Relaxed structures: P42/mnm SnO2(110) on Cmcm CaSO4(100)

2 cells of SnO2(110) on 1 of CaSO4(100), with [001] along [010]; the film is strained by +3.7% and −3.6% in the plane and +0.5% along its normal. The learned potential PET-MAD placed the film on the substrate, for up to three pairs of terminations. DFT then relaxed up to 6 Å on each side of the interface, with the rest of the substrate held and the rest of the film rigid, and the same atoms of each slab alone.

The interface (12 Ca, 96 O, 12 S and 24 Sn atoms), relaxed in r2SCAN+rVV10:
144
Lattice="6.1802 0 0 0 6.9712 0 0 0 53.76" pbc="T T F"
O 6.127 1.747 6.532
O 0.054 5.233 6.535
O 1.854 0.574 7.541
O 1.854 2.918 7.544
O 4.328 4.059 7.544
O 4.326 6.402 7.548
S 0.934 1.746 7.602
S 5.246 5.231 7.606
Ca 4.066 1.745 7.78
Ca 2.111 5.231 7.779
O 0.186 1.744 8.894
O 5.996 5.231 8.897
O 3.147 1.741 9.987
O 3.034 5.231 9.987
O 4.911 0.56 11.169
Ca 0.917 1.743 11.161
S 4.026 1.743 11.177
O 4.91 2.926 11.167
O 1.27 4.045 11.165
S 2.154 5.229 11.177
Ca 5.262 5.229 11.162
O 1.269 6.411 11.17
O 3.157 1.743 12.37
O 3.023 5.228 12.37
O 0.067 1.743 13.465
O 6.114 5.228 13.465
O 1.824 0.563 14.654
S 0.94 1.743 14.654
Ca 4.013 1.743 14.654
O 1.824 2.922 14.654
O 4.356 4.049 14.654
Ca 2.167 5.228 14.654
S 5.24 5.228 14.654
O 4.356 6.408 14.654
O 0.067 1.743 15.842
O 6.114 5.228 15.842
O 3.157 1.743 16.938
O 3.023 5.228 16.938
O 4.914 0.563 18.127
Ca 0.923 1.743 18.127
S 4.03 1.743 18.127
O 4.914 2.922 18.127
O 1.266 4.049 18.127
S 2.15 5.228 18.127
Ca 5.257 5.228 18.127
O 1.266 6.408 18.127
O 3.157 1.743 19.315
O 3.023 5.228 19.315
O 0.067 1.743 20.411
O 6.114 5.228 20.411
O 4.31 4.048 21.528
Ca 2.098 5.24 21.476
O 4.346 6.431 21.535
S 0.904 1.754 21.628
S 5.201 5.227 21.589
O 1.792 0.576 21.68
Ca 3.985 1.746 21.674
O 1.807 2.927 21.677
O 6.179 1.787 22.809
O 6.037 5.203 22.801
O 2.866 5.342 23.566
O 3.42 1.665 24.187
O 1.205 6.68 24.808
S 2.225 5.587 24.862
Ca 1.076 2.042 24.966
O 1.45 4.358 25.23
Ca 5.429 5.45 25.309
O 4.783 3.21 25.448
S 4.117 1.904 25.475
O 5.203 0.924 25.754
O 3.262 5.982 25.796
O 3.03 1.794 26.512
O 5.896 4.907 27.529
O 2.844 4.438 27.662
O 1.351 6.96 28.626
O 1.211 2.581 28.702
O 4.352 6.953 28.711
Sn 2.864 1.395 28.783
Sn 1.288 4.781 28.769
Sn 4.374 4.768 28.828
O 4.489 2.602 28.855
Sn 5.941 1.199 28.983
O 2.822 4.833 30.219
O 5.947 4.842 30.174
O 2.841 1.318 30.896
O 5.952 1.239 30.972
O 4.402 3.426 32.246
Sn 2.847 4.795 32.248
Sn 5.942 4.802 32.246
Sn 1.318 1.307 32.285
Sn 4.385 1.309 32.272
O 1.296 3.423 32.258
O 1.304 6.164 32.292
O 4.394 6.163 32.274
O 2.852 1.315 33.589
O 5.942 1.315 33.589
O 2.852 4.799 34.333
O 5.942 4.799 34.333
Sn 2.853 1.314 35.65
Sn 5.943 1.314 35.65
Sn 1.307 4.8 35.65
Sn 4.397 4.8 35.65
O 1.307 6.929 35.649
O 4.397 6.929 35.649
O 1.308 2.669 35.651
O 4.398 2.669 35.651
O 2.852 4.8 36.967
O 5.942 4.8 36.967
O 2.852 1.313 37.711
O 5.942 1.313 37.711
Sn 1.307 1.314 39.028
Sn 4.397 1.314 39.028
O 1.307 3.444 39.027
O 4.397 3.444 39.027
Sn 2.853 4.8 39.028
Sn 5.943 4.8 39.028
O 1.308 6.155 39.029
O 4.398 6.155 39.029
O 2.852 1.315 40.345
O 5.942 1.315 40.345
O 2.852 4.799 41.089
O 5.942 4.799 41.089
O 1.305 2.681 42.417
O 4.395 2.681 42.417
Sn 1.306 4.796 42.375
Sn 4.396 4.796 42.375
O 1.305 6.911 42.415
O 4.395 6.911 42.415
Sn 2.85 1.31 42.462
Sn 5.94 1.31 42.462
O 2.852 4.796 43.713
O 5.942 4.796 43.713
O 2.852 1.31 44.526
O 5.942 1.31 44.526
Sn 2.851 4.794 45.723
Sn 5.941 4.794 45.723
Sn 1.306 1.309 45.971
Sn 4.396 1.309 45.971
O 1.307 3.502 45.978
O 4.397 3.502 45.978
O 1.307 6.085 45.98
O 4.397 6.085 45.98
O 2.85 1.311 47.178
O 5.94 1.311 47.178

The strained slab of P42/mnm SnO2(110) alone (48 O and 24 Sn atoms), relaxed in r2SCAN+rVV10:
72
Lattice="6.1802 0 0 0 6.9712 0 0 0 33.6" pbc="T T F"
O 2.86 4.808 6.962
O 5.95 4.809 6.962
O 1.315 0.031 8.174
O 4.405 0.031 8.174
O 1.315 2.616 8.174
O 4.405 2.616 8.174
Sn 1.315 4.809 8.168
Sn 4.405 4.809 8.168
Sn 2.86 1.323 8.419
Sn 5.95 1.323 8.419
O 2.86 4.81 9.619
O 5.95 4.81 9.619
O 2.86 1.325 10.423
O 5.95 1.324 10.423
O 1.315 3.437 11.726
O 4.405 3.437 11.725
Sn 2.86 4.81 11.674
Sn 5.951 4.81 11.674
O 1.315 6.184 11.727
O 4.406 6.184 11.726
Sn 1.315 1.325 11.763
Sn 4.405 1.325 11.763
O 2.86 1.327 13.05
O 5.95 1.327 13.05
O 2.86 4.81 13.793
O 5.95 4.81 13.793
Sn 2.861 1.326 15.11
Sn 5.951 1.326 15.11
O 1.316 2.681 15.112
O 4.406 2.681 15.112
Sn 1.315 4.811 15.111
Sn 4.405 4.811 15.111
O 1.315 6.941 15.11
O 4.405 6.941 15.11
O 2.86 4.812 16.428
O 5.95 4.812 16.428
O 2.86 1.325 17.172
O 5.95 1.325 17.172
Sn 1.315 1.326 18.489
Sn 4.405 1.326 18.489
O 1.315 3.456 18.488
O 4.405 3.456 18.488
Sn 2.861 4.811 18.488
Sn 5.951 4.811 18.488
O 1.316 6.167 18.49
O 4.406 6.167 18.49
O 2.86 1.327 19.806
O 5.95 1.327 19.806
O 2.86 4.81 20.549
O 5.95 4.81 20.549
Sn 1.315 4.808 21.836
Sn 4.405 4.808 21.836
Sn 2.858 1.322 21.922
Sn 5.948 1.322 21.922
O 1.314 2.693 21.878
O 4.404 2.693 21.878
O 1.313 6.923 21.876
O 4.403 6.923 21.876
O 2.86 4.808 23.174
O 5.95 4.808 23.174
O 2.861 1.322 23.987
O 5.951 1.322 23.987
Sn 2.86 4.806 25.183
Sn 5.95 4.806 25.183
Sn 1.314 1.321 25.432
Sn 4.404 1.321 25.432
O 1.316 3.514 25.439
O 4.406 3.514 25.439
O 1.315 6.097 25.441
O 4.405 6.097 25.441
O 2.858 1.323 26.639
O 5.949 1.323 26.639
